Relaxed structures from a DFT study of Hf on Al's site next to a vacancy of Al in AlN (P63mc)

They can include metastable forms and reference structures, such as a clean host or a free molecule. Learned potentials proposed many of the starting structures, and made any amorphous part.

A periodic cell (Al148HfN150, net moment 2 μB), relaxed in HSE06:
299
Lattice="15.5237 0 0 -7.7618 13.4439 0 0 0 14.9044" pbc="T T T"
Al 3.11 1.795 0
Al 6.199 1.798 0.004
Al 9.261 1.818 0.04
Al 12.475 1.807 0.028
Al -1.544 4.487 0
Al 4.657 4.475 0
Al 7.76 4.482 0.002
Al 10.868 4.478 0.001
Al -3.104 7.169 -0.001
Al -0.001 7.159 0
Al 1.568 9.802 0.028
Al -1.549 9.859 0.001
Al -3.106 12.549 0.001
Al -0.048 12.58 0.04
N 4.634 9.665 1.841
N 6.365 12.664 1.841
N 0.028 1.83 1.894
N 3.11 1.797 1.898
N 6.2 1.797 1.902
N 9.27 1.842 1.915
N 12.421 1.797 1.913
N -1.552 4.485 1.9
N 1.554 4.48 1.896
N 4.655 4.474 1.898
N 7.755 4.487 1.899
N 10.864 4.485 1.901
N 3.086 7.127 1.894
N 6.22 7.134 1.895
N -3.107 7.171 1.898
N -0.004 7.167 1.9
N 9.312 7.171 1.898
N -4.659 9.86 1.898
N -1.558 9.859 1.901
N 1.55 9.854 1.913
N 7.75 9.865 1.89
N -6.173 12.556 1.895
N -3.113 12.551 1.899
N -0.066 12.561 1.915
N 2.898 12.667 2.013
Hf 4.583 11.694 2.131
Al 1.562 0.904 2.484
Al 4.654 0.897 2.488
Al 7.746 0.905 2.506
Al 10.814 0.959 2.503
Al 14.01 0.959 2.496
Al 0.007 3.603 2.49
Al 3.104 3.585 2.485
Al 6.206 3.587 2.488
Al 9.301 3.613 2.5
Al 12.417 3.597 2.492
Al -1.557 6.276 2.487
Al 1.54 6.258 2.49
Al 4.655 6.261 2.484
Al 7.767 6.266 2.491
Al 10.866 6.279 2.485
Al 3.069 8.897 2.496
Al 6.226 8.913 2.479
Al -3.11 8.96 2.485
Al -0.012 8.957 2.492
Al 9.311 8.964 2.479
Al -1.584 11.648 2.5
Al -4.648 11.65 2.491
Al 1.471 11.665 2.503
Al 7.813 11.662 2.479
N 4.66 11.649 4.317
N 1.551 0.899 4.383
N 4.653 0.897 4.386
N 7.756 0.899 4.4
N 10.858 0.937 4.406
N 13.973 0.908 4.385
N -0.001 3.59 4.388
N 3.102 3.586 4.384
N 6.207 3.588 4.386
N 9.308 3.599 4.395
N 12.418 3.595 4.388
N -1.556 6.276 4.384
N 1.547 6.272 4.388
N 4.654 6.274 4.383
N 7.76 6.276 4.387
N 10.864 6.278 4.383
N -3.11 8.962 4.383
N -0.009 8.958 4.388
N 3.095 8.954 4.385
N 6.209 8.958 4.372
N 9.309 8.965 4.378
N -1.568 11.649 4.395
N 1.513 11.638 4.405
N -4.661 11.651 4.387
N 7.765 11.654 4.372
Al 4.654 9.864 4.945
Al 6.203 12.547 4.945
Al 3.092 12.555 4.905
Al 0.002 1.797 4.976
Al 3.103 1.794 4.97
Al 6.202 1.796 4.975
Al 9.305 1.806 4.987
Al 12.417 1.803 4.979
Al -1.553 4.486 4.973
Al 1.552 4.481 4.975
Al 4.654 4.482 4.97
Al 7.755 4.487 4.978
Al 10.864 4.488 4.974
Al -3.108 7.172 4.971
Al -0.005 7.168 4.973
Al 3.101 7.165 4.976
Al 6.206 7.17 4.972
Al 9.312 7.173 4.969
Al -4.662 9.859 4.969
Al -1.56 9.857 4.974
Al 1.542 9.855 4.979
Al 7.757 9.861 4.964
Al -3.114 12.55 4.978
Al -0.017 12.548 4.987
Al -6.212 12.55 4.972
N 4.655 9.863 6.848
N 3.105 12.547 6.833
N 6.204 12.547 6.848
N -0.001 1.793 6.871
N 3.103 1.794 6.867
N 6.203 1.796 6.87
N 9.309 1.797 6.88
N 12.421 1.795 6.876
N -1.553 4.484 6.869
N 1.551 4.481 6.87
N 4.655 4.482 6.867
N 7.757 4.485 6.872
N 10.866 4.485 6.87
N -3.107 7.171 6.868
N -0.003 7.169 6.869
N 3.103 7.17 6.871
N 6.206 7.174 6.868
N 9.313 7.172 6.866
N -4.66 9.858 6.866
N -1.556 9.857 6.869
N 1.551 9.855 6.876
N 7.757 9.861 6.864
N -6.215 12.548 6.868
N -3.11 12.549 6.872
N -0.007 12.549 6.88
Al 10.865 0.888 7.443
Al 1.559 11.656 7.443
Al 4.651 11.655 7.44
Al 1.552 0.897 7.453
Al 4.654 0.898 7.456
Al 7.755 0.9 7.454
Al 13.971 0.89 7.452
Al -0.002 3.586 7.455
Al 3.104 3.585 7.454
Al 6.206 3.587 7.456
Al 9.313 3.59 7.456
Al 12.418 3.588 7.454
Al -1.555 6.275 7.456
Al 1.55 6.274 7.454
Al 4.656 6.273 7.453
Al 7.76 6.278 7.453
Al 10.865 6.276 7.455
Al -3.108 8.962 7.455
Al -0.003 8.961 7.454
Al 3.11 8.965 7.452
Al 6.202 8.969 7.452
Al 9.31 8.965 7.451
Al -1.558 11.65 7.456
Al -4.662 11.65 7.453
Al 7.752 11.654 7.452
N 1.555 0.897 9.347
N 7.757 0.899 9.347
N -0.001 3.585 9.35
N 12.419 3.588 9.348
N 1.551 6.274 9.35
N 4.657 6.271 9.347
N 7.762 6.275 9.349
N -0.003 8.961 9.348
N 9.313 8.963 9.347
N -4.658 11.65 9.349
N 4.657 11.651 9.344
N 4.656 0.896 9.352
N 10.867 0.887 9.352
N 13.974 0.887 9.352
N 3.105 3.584 9.35
N 6.209 3.585 9.352
N 9.315 3.588 9.35
N -1.554 6.274 9.352
N 10.866 6.274 9.352
N -3.106 8.962 9.352
N 3.114 8.964 9.352
N 6.203 8.967 9.354
N -1.555 11.648 9.35
N 1.561 11.655 9.352
N 7.755 11.654 9.354
Al 0.002 1.791 9.931
Al 3.105 1.792 9.936
Al 6.208 1.793 9.938
Al 9.311 1.792 9.922
Al 12.423 1.793 9.921
Al -1.553 4.481 9.936
Al 1.553 4.481 9.934
Al 4.657 4.48 9.936
Al 7.761 4.482 9.935
Al 10.867 4.482 9.938
Al -3.105 7.17 9.938
Al 0 7.17 9.936
Al 3.107 7.169 9.931
Al 6.208 7.17 9.931
Al 9.314 7.171 9.936
Al -4.658 9.858 9.936
Al -1.553 9.858 9.938
Al 1.553 9.855 9.921
Al 7.761 9.859 9.933
Al -6.21 12.548 9.931
Al -3.106 12.547 9.935
Al -0.002 12.55 9.922
Al 4.657 9.871 9.961
Al 3.118 12.539 9.952
Al 6.199 12.541 9.961
N 0.008 1.795 11.826
N 3.108 1.792 11.833
N 6.21 1.792 11.836
N 9.309 1.791 11.816
N 12.425 1.796 11.813
N -1.551 4.481 11.833
N 1.555 4.479 11.83
N 4.659 4.478 11.833
N 7.763 4.477 11.83
N 10.868 4.478 11.836
N -3.104 7.169 11.836
N 0.001 7.168 11.833
N 3.106 7.161 11.826
N 6.211 7.161 11.824
N 9.317 7.168 11.833
N -4.654 9.857 11.833
N -1.549 9.858 11.836
N 1.552 9.851 11.813
N 7.769 9.855 11.827
N -6.201 12.55 11.824
N -3.101 12.548 11.831
N -0.001 12.552 11.816
N 4.657 9.869 11.868
N 3.121 12.538 11.873
N 6.2 12.542 11.868
Al 1.557 0.895 12.415
Al 4.659 0.895 12.418
Al 7.764 0.895 12.414
Al 10.87 0.895 12.373
Al 13.976 0.905 12.405
Al 0.003 3.586 12.415
Al 3.106 3.584 12.418
Al 6.211 3.584 12.418
Al 9.315 3.58 12.415
Al 12.422 3.582 12.418
Al -1.551 6.273 12.419
Al 1.553 6.27 12.415
Al 4.66 6.27 12.415
Al 7.765 6.269 12.414
Al 10.868 6.271 12.421
Al -3.102 8.962 12.421
Al 0.004 8.961 12.418
Al 3.099 8.954 12.405
Al 6.22 8.953 12.411
Al 9.319 8.96 12.42
Al 1.555 11.649 12.373
Al 7.775 11.647 12.411
Al -4.652 11.65 12.414
Al -1.548 11.653 12.415
Al 4.656 11.652 12.579
N 10.864 1.156 14.243
N 1.326 11.523 14.243
N 1.564 0.898 14.315
N 4.658 0.896 14.318
N 7.754 0.9 14.32
N 13.996 0.921 14.298
N 0.005 3.592 14.312
N 3.106 3.584 14.316
N 6.21 3.584 14.318
N 9.31 3.592 14.314
N 12.429 3.592 14.32
N -1.553 6.274 14.317
N 1.549 6.265 14.312
N 4.661 6.262 14.315
N 7.775 6.259 14.311
N 10.871 6.27 14.319
N -0.001 8.949 14.32
N 3.095 8.928 14.298
N 6.253 8.903 14.298
N -3.1 8.961 14.319
N 9.325 8.956 14.318
N -4.638 11.647 14.311
N 7.835 11.643 14.298
N -1.561 11.651 14.314
N 4.81 11.563 14.463
Al 4.684 9.771 14.836
Al 6.299 12.567 14.836
Al 0.022 1.805 14.901
Al 1.555 4.479 14.903
Al 3.104 7.144 14.9
Al 6.225 7.138 14.902
Al 9.318 7.166 14.901
Al -4.652 9.858 14.901
Al 7.768 9.855 14.888
Al -6.174 12.55 14.902

A periodic cell (Al148HfN150, charge -1, net moment 1 μB), relaxed in HSE06:
299
Lattice="15.5237 0 0 -7.7618 13.4439 0 0 0 14.9044" pbc="T T T"
Al 9.268 1.855 -0.001
Al -1.548 4.491 0.007
Al 1.551 4.477 0.002
Al 4.652 4.478 0.004
Al 7.749 4.496 0.007
Al 10.862 4.492 -0.001
Al -0.014 7.147 0.013
Al -3.108 7.171 0.003
Al 3.104 7.156 0.011
Al 6.217 7.151 0.009
Al 9.314 7.17 0.003
Al 1.506 9.785 0.034
Al 4.698 9.793 0.017
Al -4.659 9.858 0.003
Al -1.565 9.862 0.008
Al 7.772 9.851 0.002
Al -6.199 12.549 0.008
Al -3.128 12.548 0.001
Al 6.262 12.536 -0.001
N 3.124 12.557 1.832
N -0.005 1.791 1.896
N 3.098 1.794 1.898
N 6.198 1.8 1.898
N 9.305 1.803 1.896
N 12.421 1.801 1.889
N -1.554 4.479 1.905
N 1.549 4.477 1.901
N 4.652 4.48 1.902
N 7.757 4.485 1.906
N 10.864 4.483 1.9
N -3.108 7.167 1.902
N -0.007 7.154 1.91
N 3.106 7.157 1.907
N 6.209 7.165 1.908
N 9.311 7.169 1.902
N 1.547 9.802 1.934
N 4.661 9.845 1.906
N -4.662 9.857 1.903
N -1.558 9.854 1.909
N 7.761 9.856 1.903
N -6.213 12.548 1.906
N -3.122 12.55 1.904
N 6.218 12.546 1.892
N -0.043 12.565 1.91
Al 1.543 11.648 2.381
Al 1.549 0.897 2.486
Al 4.652 0.897 2.483
Al 7.751 0.898 2.481
Al 10.863 0.89 2.455
Al 13.965 0.894 2.481
Al -0.003 3.582 2.487
Al 3.101 3.582 2.487
Al 6.205 3.584 2.486
Al 9.311 3.587 2.49
Al 12.415 3.585 2.488
Al -1.559 6.269 2.494
Al 1.549 6.268 2.491
Al 4.657 6.267 2.492
Al 7.761 6.272 2.493
Al 10.864 6.273 2.487
Al -0.011 8.949 2.503
Al 3.105 8.949 2.502
Al -3.109 8.961 2.487
Al 6.212 8.958 2.496
Al 9.314 8.961 2.488
Al 7.761 11.649 2.491
Al -4.662 11.651 2.49
Al -1.566 11.654 2.489
Al 4.65 11.655 2.461
N 1.554 11.652 4.329
N 1.549 0.897 4.383
N 4.653 0.898 4.38
N 7.761 0.902 4.381
N 10.865 0.894 4.361
N 13.967 0.894 4.382
N -0.002 3.583 4.384
N 3.102 3.584 4.385
N 6.207 3.586 4.384
N 9.313 3.586 4.386
N 12.416 3.582 4.386
N -1.557 6.27 4.389
N 1.551 6.27 4.387
N 4.657 6.271 4.388
N 7.761 6.274 4.389
N 10.864 6.273 4.384
N -3.111 8.959 4.383
N -0.008 8.956 4.397
N 3.11 8.958 4.397
N 6.21 8.961 4.39
N 9.312 8.961 4.385
N -1.561 11.649 4.385
N -4.662 11.65 4.386
N 4.654 11.652 4.365
N 7.757 11.651 4.388
Al 0.009 12.542 4.946
Al 3.094 12.543 4.949
Al -0.004 1.79 4.97
Al 3.104 1.791 4.972
Al 6.209 1.79 4.968
Al 9.317 1.787 4.966
Al 12.408 1.785 4.97
Al -1.555 4.478 4.972
Al 1.551 4.479 4.973
Al 4.656 4.478 4.973
Al 7.759 4.478 4.971
Al 10.864 4.481 4.97
Al -3.108 7.17 4.972
Al -0.002 7.167 4.974
Al 3.104 7.167 4.974
Al 6.208 7.168 4.974
Al 9.314 7.17 4.972
Al -4.659 9.859 4.971
Al -1.559 9.859 4.969
Al 1.55 9.874 4.952
Al 4.657 9.867 4.972
Al 7.762 9.858 4.972
Al -6.212 12.548 4.97
Al -3.106 12.549 4.969
Al 6.199 12.544 4.971
N 0.008 12.544 6.849
N -0.001 1.792 6.866
N 3.105 1.792 6.869
N 6.208 1.792 6.86
N 9.323 1.789 6.865
N 12.412 1.788 6.872
N -1.552 4.48 6.867
N 1.552 4.481 6.87
N 4.656 4.48 6.869
N 7.76 4.48 6.866
N 10.866 4.484 6.864
N -3.106 7.17 6.868
N 0 7.167 6.867
N 3.104 7.167 6.867
N 6.208 7.17 6.868
N 9.314 7.17 6.868
N -4.658 9.859 6.866
N -1.558 9.857 6.858
N 1.552 9.871 6.861
N 4.66 9.869 6.871
N 7.764 9.858 6.865
N -6.21 12.549 6.865
N 3.103 12.548 6.854
N 6.202 12.545 6.873
N -3.105 12.551 6.862
Al 7.763 0.89 7.448
Al 9.315 3.581 7.45
Al 12.416 3.584 7.45
Al -0.003 8.968 7.438
Al 3.103 8.967 7.439
Al -1.546 11.654 7.448
Al 7.762 11.651 7.45
Al 1.553 0.896 7.455
Al 4.662 0.894 7.459
Al 10.863 0.881 7.482
Al 13.969 0.896 7.452
Al 0 3.584 7.455
Al 3.105 3.583 7.458
Al 6.21 3.579 7.456
Al -1.553 6.275 7.454
Al 1.552 6.275 7.457
Al 4.656 6.273 7.456
Al 7.762 6.272 7.453
Al 10.867 6.274 7.455
Al -3.104 8.965 7.456
Al 6.21 8.965 7.451
Al 9.316 8.963 7.455
Al -4.653 11.654 7.454
Al 1.558 11.666 7.479
Al 4.64 11.661 7.482
N 7.763 0.903 9.327
N 13.978 0.902 9.345
N 6.209 3.585 9.35
N 9.315 3.593 9.342
N 12.42 3.594 9.342
N -1.552 6.279 9.349
N 7.763 6.275 9.348
N -0.006 8.965 9.33
N 3.108 8.961 9.33
N 6.217 8.96 9.345
N -1.554 11.644 9.327
N 7.77 11.649 9.341
N -4.653 11.651 9.346
N 1.555 0.898 9.351
N 4.661 0.896 9.354
N 10.867 0.884 9.389
N 0.002 3.588 9.351
N 3.105 3.586 9.354
N 1.553 6.277 9.355
N 4.657 6.275 9.352
N 10.867 6.277 9.351
N -3.106 8.962 9.35
N 9.317 8.962 9.35
N 1.568 11.666 9.381
N 4.646 11.659 9.39
Al 0.005 1.795 9.94
Al 3.112 1.79 9.942
Al 9.3 1.794 9.928
Al 12.425 1.801 9.93
Al -1.551 4.487 9.934
Al 1.554 4.485 9.941
Al 4.66 4.48 9.939
Al 7.76 4.481 9.934
Al 10.866 4.483 9.935
Al -3.104 7.174 9.938
Al -0.001 7.182 9.935
Al 3.105 7.177 9.937
Al 6.211 7.169 9.934
Al 9.315 7.171 9.936
Al -4.654 9.863 9.937
Al -1.551 9.87 9.935
Al 1.549 9.875 9.893
Al 4.658 9.852 9.923
Al 7.766 9.86 9.934
Al -6.201 12.548 9.935
Al -3.089 12.543 9.948
Al 6.222 12.552 9.929
Al 6.221 1.784 9.951
Al -0.005 12.55 10.003
Al 3.088 12.542 10.113
N 0.009 1.801 11.837
N 3.105 1.797 11.838
N 6.198 1.828 11.843
N 9.297 1.827 11.814
N 12.461 1.855 11.816
N -1.541 4.499 11.83
N 1.554 4.488 11.839
N 4.653 4.489 11.836
N 7.756 4.495 11.83
N 10.866 4.493 11.835
N -3.108 7.173 11.837
N -0.007 7.169 11.833
N 3.114 7.166 11.838
N 6.214 7.164 11.831
N 9.314 7.171 11.835
N 1.553 9.599 11.758
N 4.685 9.832 11.815
N -4.663 9.857 11.835
N -1.57 9.858 11.834
N 7.772 9.856 11.834
N -3.142 12.544 11.837
N -6.196 12.551 11.83
N -0.157 12.629 11.795
N 6.291 12.556 11.815
N 3.284 12.639 12.001
Al 1.559 0.896 12.418
Al 4.669 0.89 12.413
Al 7.76 0.863 12.408
Al 13.973 0.899 12.405
Al 10.883 0.989 12.351
Al 0.002 3.591 12.419
Al 3.106 3.586 12.42
Al 6.208 3.593 12.423
Al 9.304 3.599 12.416
Al 12.431 3.618 12.419
Al -1.555 6.28 12.422
Al 1.551 6.283 12.422
Al 4.663 6.27 12.423
Al 7.764 6.274 12.421
Al 10.865 6.28 12.422
Al 6.231 8.948 12.42
Al -3.111 8.969 12.424
Al 9.319 8.959 12.423
Al 4.762 11.629 12.356
Al 7.8 11.649 12.421
Al -4.658 11.651 12.424
Al -1.54 11.675 12.415
Al -0.057 8.958 12.453
Al 3.159 8.954 12.451
N 1.548 0.896 14.321
N 4.649 0.898 14.321
N 7.756 0.905 14.327
N 13.958 0.889 14.313
N 10.842 1.1 14.262
N -0.003 3.585 14.321
N 3.101 3.586 14.32
N 6.204 3.595 14.325
N 9.293 3.633 14.316
N 12.43 3.624 14.317
N -1.56 6.27 14.321
N 1.549 6.27 14.324
N 4.658 6.27 14.323
N 7.763 6.276 14.32
N 10.864 6.281 14.321
N -0.04 8.915 14.332
N 6.239 8.922 14.319
N -3.115 8.957 14.324
N 3.112 8.953 14.336
N 9.318 8.957 14.321
N 4.827 11.526 14.265
N -4.67 11.646 14.324
N -1.618 11.638 14.324
N 7.8 11.642 14.32
N 1.375 11.526 14.524
Hf 3.039 12.506 14.521
Al -0.004 1.791 14.9
Al 3.102 1.793 14.902
Al 6.203 1.794 14.899
Al 12.431 1.843 14.899
Al -0.078 12.536 14.89

A periodic cell (Al148HfN150, charge -2), relaxed in HSE06:
299
Lattice="15.5237 0 0 -7.7618 13.4439 0 0 0 14.9044" pbc="T T T"
Al 9.267 1.857 0.003
Al -1.549 4.491 0.008
Al 4.651 4.479 0.006
Al 7.748 4.498 0.009
Al 10.862 4.494 0.001
Al -3.106 7.173 0.002
Al -0.013 7.152 -0.001
Al 6.216 7.151 0.009
Al 9.314 7.171 0.004
Al 4.689 9.786 0.003
Al 7.769 9.85 0.001
Al -4.656 9.857 0.002
Al -6.2 12.547 0.008
Al -3.127 12.546 -0.001
N 3.134 12.565 1.825
N -0.006 1.79 1.897
N 3.096 1.793 1.9
N 6.195 1.804 1.901
N 9.304 1.805 1.899
N 12.422 1.803 1.891
N -1.555 4.478 1.908
N 1.548 4.475 1.9
N 4.651 4.478 1.905
N 7.756 4.486 1.909
N 10.864 4.484 1.903
N -3.109 7.167 1.903
N -0.009 7.152 1.903
N 3.107 7.153 1.901
N 6.21 7.164 1.909
N 9.312 7.169 1.904
N 1.548 9.798 1.916
N 4.663 9.845 1.899
N -4.662 9.858 1.903
N -1.559 9.856 1.902
N 7.762 9.856 1.903
N -6.214 12.548 1.908
N 6.219 12.546 1.892
N -3.126 12.55 1.903
N -0.055 12.576 1.916
Al 1.546 11.648 2.337
Al 1.548 0.896 2.486
Al 4.651 0.896 2.483
Al 7.749 0.901 2.486
Al 10.864 0.886 2.452
Al 13.964 0.893 2.481
Al -0.003 3.582 2.486
Al 3.1 3.583 2.487
Al 6.203 3.586 2.489
Al 9.311 3.587 2.492
Al 12.415 3.586 2.49
Al -1.557 6.27 2.489
Al 1.549 6.27 2.483
Al 4.654 6.269 2.489
Al 7.761 6.274 2.495
Al 10.865 6.275 2.488
Al -3.105 8.963 2.483
Al -0.007 8.95 2.487
Al 3.102 8.95 2.486
Al 6.209 8.959 2.492
Al 9.314 8.962 2.488
Al 7.76 11.649 2.49
Al -4.663 11.65 2.489
Al -1.567 11.653 2.487
Al 4.646 11.655 2.452
N 1.554 11.653 4.308
N 1.549 0.897 4.385
N 4.652 0.898 4.381
N 7.76 0.905 4.385
N 10.865 0.895 4.361
N 13.966 0.894 4.383
N -0.002 3.582 4.385
N 3.101 3.584 4.386
N 6.206 3.587 4.386
N 9.313 3.587 4.388
N 12.416 3.582 4.388
N -1.557 6.27 4.386
N 1.551 6.27 4.381
N 4.656 6.271 4.386
N 7.761 6.274 4.39
N 10.864 6.274 4.385
N -3.111 8.96 4.38
N -0.008 8.956 4.383
N 3.111 8.958 4.385
N 6.21 8.962 4.388
N 9.312 8.962 4.385
N -1.562 11.648 4.383
N -4.663 11.651 4.386
N 4.654 11.651 4.361
N 7.757 11.652 4.388
Al 1.55 9.876 4.939
Al 0.014 12.538 4.939
Al 3.089 12.539 4.943
Al -0.005 1.79 4.971
Al 3.104 1.791 4.974
Al 6.208 1.79 4.97
Al 9.318 1.786 4.968
Al 12.407 1.783 4.972
Al -1.554 4.48 4.972
Al 1.55 4.482 4.974
Al 4.655 4.481 4.974
Al 7.759 4.479 4.973
Al 10.864 4.481 4.972
Al -3.105 7.171 4.972
Al 0 7.171 4.97
Al 3.102 7.171 4.97
Al 6.205 7.17 4.973
Al 9.314 7.17 4.974
Al -4.657 9.859 4.972
Al -1.555 9.858 4.966
Al 4.653 9.866 4.968
Al 7.76 9.858 4.972
Al -6.212 12.548 4.972
Al -3.104 12.548 4.97
Al 6.195 12.542 4.972
N 1.552 9.872 6.844
N 0.01 12.542 6.844
N -0.001 1.792 6.867
N 3.105 1.793 6.87
N 6.207 1.793 6.861
N 9.324 1.79 6.866
N 12.41 1.787 6.874
N -1.552 4.481 6.867
N 1.552 4.482 6.87
N 4.656 4.481 6.869
N 7.76 4.481 6.867
N 10.866 4.485 6.865
N -3.105 7.171 6.866
N 0.002 7.169 6.862
N 3.103 7.169 6.861
N 6.208 7.17 6.867
N 9.314 7.171 6.869
N -4.657 9.859 6.866
N -1.556 9.857 6.853
N 4.659 9.87 6.866
N 7.764 9.858 6.865
N -6.21 12.549 6.867
N 3.101 12.546 6.851
N 6.2 12.544 6.874
N -3.105 12.551 6.862
Al 7.764 0.885 7.448
Al 0.005 8.973 7.449
Al 3.096 8.971 7.448
Al -1.542 11.651 7.449
Al 1.553 0.896 7.458
Al 4.662 0.894 7.462
Al 10.861 0.874 7.486
Al 13.968 0.895 7.454
Al 0 3.586 7.458
Al 3.105 3.586 7.46
Al 6.209 3.58 7.459
Al 9.315 3.581 7.452
Al 12.417 3.585 7.451
Al -1.548 6.279 7.457
Al 1.552 6.281 7.462
Al 4.652 6.277 7.459
Al 7.76 6.273 7.454
Al 10.869 6.276 7.457
Al -3.098 8.967 7.458
Al 6.205 8.966 7.452
Al 9.316 8.965 7.457
Al -4.651 11.653 7.457
Al 1.557 11.655 7.492
Al 4.634 11.658 7.486
Al 7.76 11.65 7.451
N 7.763 0.905 9.324
N 13.978 0.901 9.347
N 9.316 3.595 9.343
N 12.42 3.594 9.342
N -1.551 6.278 9.348
N 7.764 6.276 9.348
N -0.008 8.966 9.326
N 3.113 8.961 9.324
N 6.218 8.96 9.343
N -1.554 11.644 9.326
N 7.77 11.649 9.342
N -4.653 11.651 9.348
N 1.555 0.898 9.353
N 4.66 0.896 9.356
N 10.866 0.881 9.394
N 0.002 3.587 9.353
N 3.104 3.586 9.355
N 6.209 3.586 9.35
N 1.553 6.278 9.356
N 4.657 6.274 9.35
N 10.868 6.277 9.351
N -3.106 8.962 9.35
N 9.317 8.963 9.351
N 1.565 11.66 9.382
N 4.643 11.659 9.394
Al 0.004 1.795 9.943
Al 3.112 1.791 9.945
Al 9.298 1.793 9.929
Al 12.423 1.799 9.931
Al -1.55 4.491 9.937
Al 1.554 4.49 9.945
Al 4.659 4.483 9.943
Al 7.76 4.481 9.935
Al 10.866 4.483 9.937
Al -3.1 7.176 9.94
Al 6.208 7.169 9.935
Al 9.315 7.171 9.938
Al 4.649 9.846 9.929
Al -4.65 9.862 9.94
Al -1.54 9.867 9.941
Al 7.763 9.859 9.937
Al -6.201 12.546 9.937
Al 6.217 12.549 9.931
Al 6.223 1.782 9.954
Al 0.004 7.193 9.952
Al 3.102 7.188 9.954
Al 1.55 9.864 10.01
Al -3.084 12.541 9.952
Al 0.003 12.544 10.01
Al 3.073 12.53 10.128
N 0.007 1.797 11.84
N 3.105 1.795 11.841
N 6.193 1.838 11.845
N 9.296 1.835 11.815
N 12.463 1.86 11.815
N -1.546 4.492 11.832
N 1.554 4.482 11.841
N 4.658 4.482 11.838
N 7.757 4.497 11.832
N 10.865 4.494 11.837
N -0.025 7.14 11.84
N 3.136 7.134 11.845
N -3.111 7.17 11.838
N 6.22 7.159 11.832
N 9.315 7.171 11.836
N 1.561 9.649 11.792
N 4.684 9.822 11.815
N -4.661 9.854 11.838
N -1.563 9.854 11.834
N 7.772 9.852 11.837
N -6.197 12.549 11.832
N -3.144 12.542 11.84
N 6.289 12.553 11.815
N -0.178 12.661 11.792
N 3.294 12.658 12.02
Al 1.558 0.895 12.419
Al 4.672 0.887 12.413
Al 7.753 0.876 12.41
Al 13.969 0.895 12.406
Al 10.883 1.003 12.352
Al 0.001 3.592 12.419
Al 3.107 3.587 12.42
Al 6.207 3.597 12.425
Al 9.303 3.603 12.419
Al 12.431 3.62 12.421
Al -1.555 6.278 12.424
Al 1.551 6.292 12.413
Al 4.665 6.266 12.425
Al 7.765 6.276 12.422
Al 10.866 6.282 12.424
Al 6.219 8.945 12.419
Al -3.095 8.969 12.422
Al 0.026 8.977 12.41
Al 3.082 8.966 12.41
Al 9.321 8.959 12.424
Al -4.656 11.648 12.424
Al 4.757 11.614 12.352
Al 7.797 11.645 12.421
Al -1.527 11.668 12.41
N 1.547 0.894 14.322
N 4.648 0.898 14.323
N 7.753 0.916 14.33
N 13.956 0.888 14.314
N 10.839 1.111 14.263
N -0.005 3.582 14.322
N 3.102 3.584 14.322
N 6.204 3.597 14.329
N 9.293 3.636 14.32
N 12.428 3.624 14.32
N -1.565 6.265 14.325
N 1.549 6.266 14.323
N 4.664 6.264 14.329
N 7.766 6.277 14.323
N 10.864 6.282 14.323
N -0.043 8.912 14.323
N 3.117 8.946 14.33
N 6.243 8.919 14.32
N -3.116 8.957 14.324
N 9.319 8.957 14.323
N 4.828 11.521 14.263
N -4.672 11.646 14.325
N -1.618 11.641 14.323
N 7.8 11.641 14.32
Hf 3.035 12.508 14.481
N 1.373 11.548 14.59
Al -0.007 1.789 14.9
Al 3.101 1.793 14.902
Al 6.2 1.799 14.901
Al 12.428 1.843 14.901
Al 1.55 4.479 14.902
Al 3.105 7.16 14.901
Al 1.508 9.784 14.896
Al -1.555 9.858 14.897
Al -0.088 12.548 14.896
Al 6.257 12.532 14.901
